Relaxed surfaces of Hf2ZrC2 (R-3m)

Miller indices refer to the conventional cell with roughly a = 3.3 Å, c = 24.1 Å. A slab's termination, or an adsorbate's site, needn't be the most stable one. Unless it was free, the lattice is the bulk crystal's, which may come from another functional.

A (0001) slab (4 C, 4 Hf and 2 Zr atoms), relaxed in RPBE:
10
Lattice="3.3339 0 0 -1.667 2.8873 0 0 0 28.288" pbc="T T F"
Hf 0 0 7.527
C 1.667 0.962 8.647
Zr 0 1.925 10.112
C 0 0 11.534
Hf 1.667 0.962 12.7
Hf 0 1.925 15.588
C 0 0 16.754
Zr 1.667 0.962 18.176
C 0 1.925 19.641
Hf 0 0 20.761

A (0001) slab with H added as an adsorbate (16 C, 1 H, 16 Hf and 8 Zr atoms), relaxed in RPBE with the first 20 atoms held:
41
Lattice="6.6678 0 0 -3.3339 5.7745 0 0 0 28.288" pbc="T T F"
Hf 0 0 6.277
Hf 3.334 0 6.277
Hf -1.667 2.887 6.277
Hf 1.667 2.887 6.277
C 1.667 0.962 7.397
C 5.001 0.962 7.397
C 0 3.85 7.397
C 3.334 3.85 7.397
Zr 0 1.925 8.862
Zr 3.334 1.925 8.862
Zr -1.667 4.812 8.862
Zr 1.667 4.812 8.862
C 0 0 10.284
C 3.334 0 10.284
C -1.667 2.887 10.284
C 1.667 2.887 10.284
Hf 1.667 0.962 11.45
Hf 5.001 0.962 11.45
Hf 0 3.85 11.45
Hf 3.334 3.85 11.45
Hf -0.001 1.926 14.329
Hf 3.335 1.926 14.329
Hf -1.667 4.811 14.329
Hf 1.667 4.812 14.33
C 0.001 0 15.498
C 3.333 0 15.498
C -1.667 2.887 15.506
C 1.667 2.886 15.498
Zr 1.667 0.962 16.92
Zr 5.001 0.956 16.925
Zr 0.005 3.853 16.925
Zr 3.329 3.853 16.925
C -0.003 1.926 18.381
C 3.337 1.926 18.381
C -1.667 4.809 18.381
C 1.667 4.812 18.376
Hf 0.007 0.004 19.51
Hf 3.327 0.004 19.51
Hf -1.667 2.887 19.504
Hf 1.667 2.879 19.51
H 1.667 0.962 20.518

A (0001) slab with H added as an adsorbate (16 C, 1 H, 16 Hf and 8 Zr atoms), relaxed in RPBE with the first 20 atoms held:
41
Lattice="6.6678 0 0 -3.3339 5.7745 0 0 0 28.288" pbc="T T F"
Hf 0 0 6.277
Hf 3.334 0 6.277
Hf -1.667 2.887 6.277
Hf 1.667 2.887 6.277
C 1.667 0.962 7.397
C 5.001 0.962 7.397
C 0 3.85 7.397
C 3.334 3.85 7.397
Zr 0 1.925 8.862
Zr 3.334 1.925 8.862
Zr -1.667 4.812 8.862
Zr 1.667 4.812 8.862
C 0 0 10.284
C 3.334 0 10.284
C -1.667 2.887 10.284
C 1.667 2.887 10.284
Hf 1.667 0.962 11.45
Hf 5.001 0.962 11.45
Hf 0 3.85 11.45
Hf 3.334 3.85 11.45
Hf 0 1.925 14.328
Hf 3.334 1.927 14.332
Hf -1.669 4.811 14.332
Hf 1.669 4.811 14.332
C 3.334 0 15.493
C -1.668 2.888 15.505
C 1.668 2.888 15.505
C -3.334 5.774 15.505
Zr 1.667 0.963 16.92
Zr 5.001 0.963 16.92
Zr 0 3.849 16.92
Zr 3.334 3.85 16.941
C 0 1.925 18.272
C 3.334 1.933 18.413
C -1.674 4.808 18.413
C 1.674 4.808 18.413
Hf 3.334 0 19.504
Hf 0 0.068 19.522
Hf -1.608 2.853 19.522
Hf 1.608 2.853 19.522
H 0 1.925 20.745

A (0001) slab with N added as an adsorbate (16 C, 16 Hf, 1 N and 8 Zr atoms), relaxed in RPBE with the first 20 atoms held:
41
Lattice="6.6678 0 0 -3.3339 5.7745 0 0 0 28.288" pbc="T T F"
Hf 0 0 6.277
Hf 3.334 0 6.277
Hf -1.667 2.887 6.277
Hf 1.667 2.887 6.277
C 1.667 0.962 7.397
C 5.001 0.962 7.397
C 0 3.85 7.397
C 3.334 3.85 7.397
Zr 0 1.925 8.862
Zr 3.334 1.925 8.862
Zr -1.667 4.812 8.862
Zr 1.667 4.812 8.862
C 0 0 10.284
C 3.334 0 10.284
C -1.667 2.887 10.284
C 1.667 2.887 10.284
Hf 1.667 0.962 11.45
Hf 5.001 0.962 11.45
Hf 0 3.85 11.45
Hf 3.334 3.85 11.45
Hf 0.005 1.928 14.321
Hf 3.329 1.928 14.321
Hf -1.667 4.812 14.313
Hf 1.667 4.806 14.321
C -1.667 2.891 15.501
C 1.667 2.887 15.5
C -3.331 5.773 15.501
C -0.003 5.773 15.501
Zr 1.667 0.941 16.932
Zr 5.001 0.962 16.876
Zr -0.018 3.86 16.932
Zr 3.352 3.86 16.932
C 0.013 1.932 18.348
C 3.321 1.932 18.348
C 1.667 4.797 18.348
C -1.667 4.812 18.402
Hf 1.667 2.887 19.47
Hf 3.424 0.052 19.589
Hf 6.577 0.052 19.589
Hf 5.001 2.783 19.589
N 5.001 0.962 20.619
